Relaxed point defects in FeNiPt (Imm2)

Each is one defect in a periodic cell, named by the atoms that it adds and removes. Nearby atoms may have rearranged, and its site needn't be the most stable one. Unless it was free, the lattice is the bulk crystal's, which may come from another functional.

One Fe vacancy (Fe18Ni19Pt19, net moment 75.9 μB), relaxed in r2SCAN:
56
Lattice="6.7631 5.2584 4.049 5.4105 0 -8.0981 1.3526 8.764 -4.049" pbc="T T T"
Ni 6.766 5.274 -9.379
Ni 6.766 8.767 -9.354
Fe 5.409 3.5 -8.143
Fe 5.412 7.022 -8.145
Fe 8.118 7.013 -8.139
Fe 8.12 10.523 -8.131
Fe 10.833 10.529 -8.144
Pt 6.743 1.721 -6.754
Pt 12.197 12.305 -6.763
Pt 9.479 5.249 -6.729
Pt 4.058 5.265 -6.737
Pt 6.761 5.265 -6.736
Pt 4.04 8.764 -6.722
Pt 6.764 8.761 -6.723
Pt 9.475 8.773 -6.73
Ni 5.403 3.493 -5.328
Ni 8.081 3.486 -5.336
Ni 2.697 7.002 -5.322
Ni 5.403 7.014 -5.316
Ni 8.127 7.005 -5.323
Ni 10.82 7.018 -5.325
Ni 5.412 10.517 -5.322
Ni 8.114 10.527 -5.326
Ni 10.856 10.547 -5.339
Fe 4.062 1.747 -4.089
Fe 9.537 5.247 -4.11
Fe 4.041 5.265 -4.094
Fe 6.763 5.261 -4.103
Fe 3.988 8.766 -4.093
Fe 6.763 8.754 -4.091
Fe 9.486 8.759 -4.098
Fe 9.467 12.271 -4.097
Pt 2.7 3.497 -2.687
Pt 5.409 3.52 -2.682
Pt 8.121 3.528 -2.692
Pt 2.686 7.047 -2.709
Pt 5.405 7.013 -2.687
Pt 8.122 6.992 -2.693
Pt 10.841 6.97 -2.714
Pt 5.411 10.502 -2.693
Pt 8.12 10.508 -2.688
Ni 1.347 1.759 -1.268
Ni 4.008 5.278 -1.282
Ni 9.492 5.258 -1.267
Ni 9.508 8.735 -1.292
Ni 4.048 8.766 -1.269
Ni 6.761 8.752 -1.275
Ni 6.773 12.253 -1.28
Ni 6.765 5.264 -1.243
Fe 8.12 10.515 -0.051
Fe 2.692 3.498 -0.044
Fe 5.4 3.505 -0.046
Fe 5.404 7.012 -0.043
Fe 8.119 7.008 -0.049
Pt 6.76 5.257 1.391
Pt 6.765 8.759 1.364
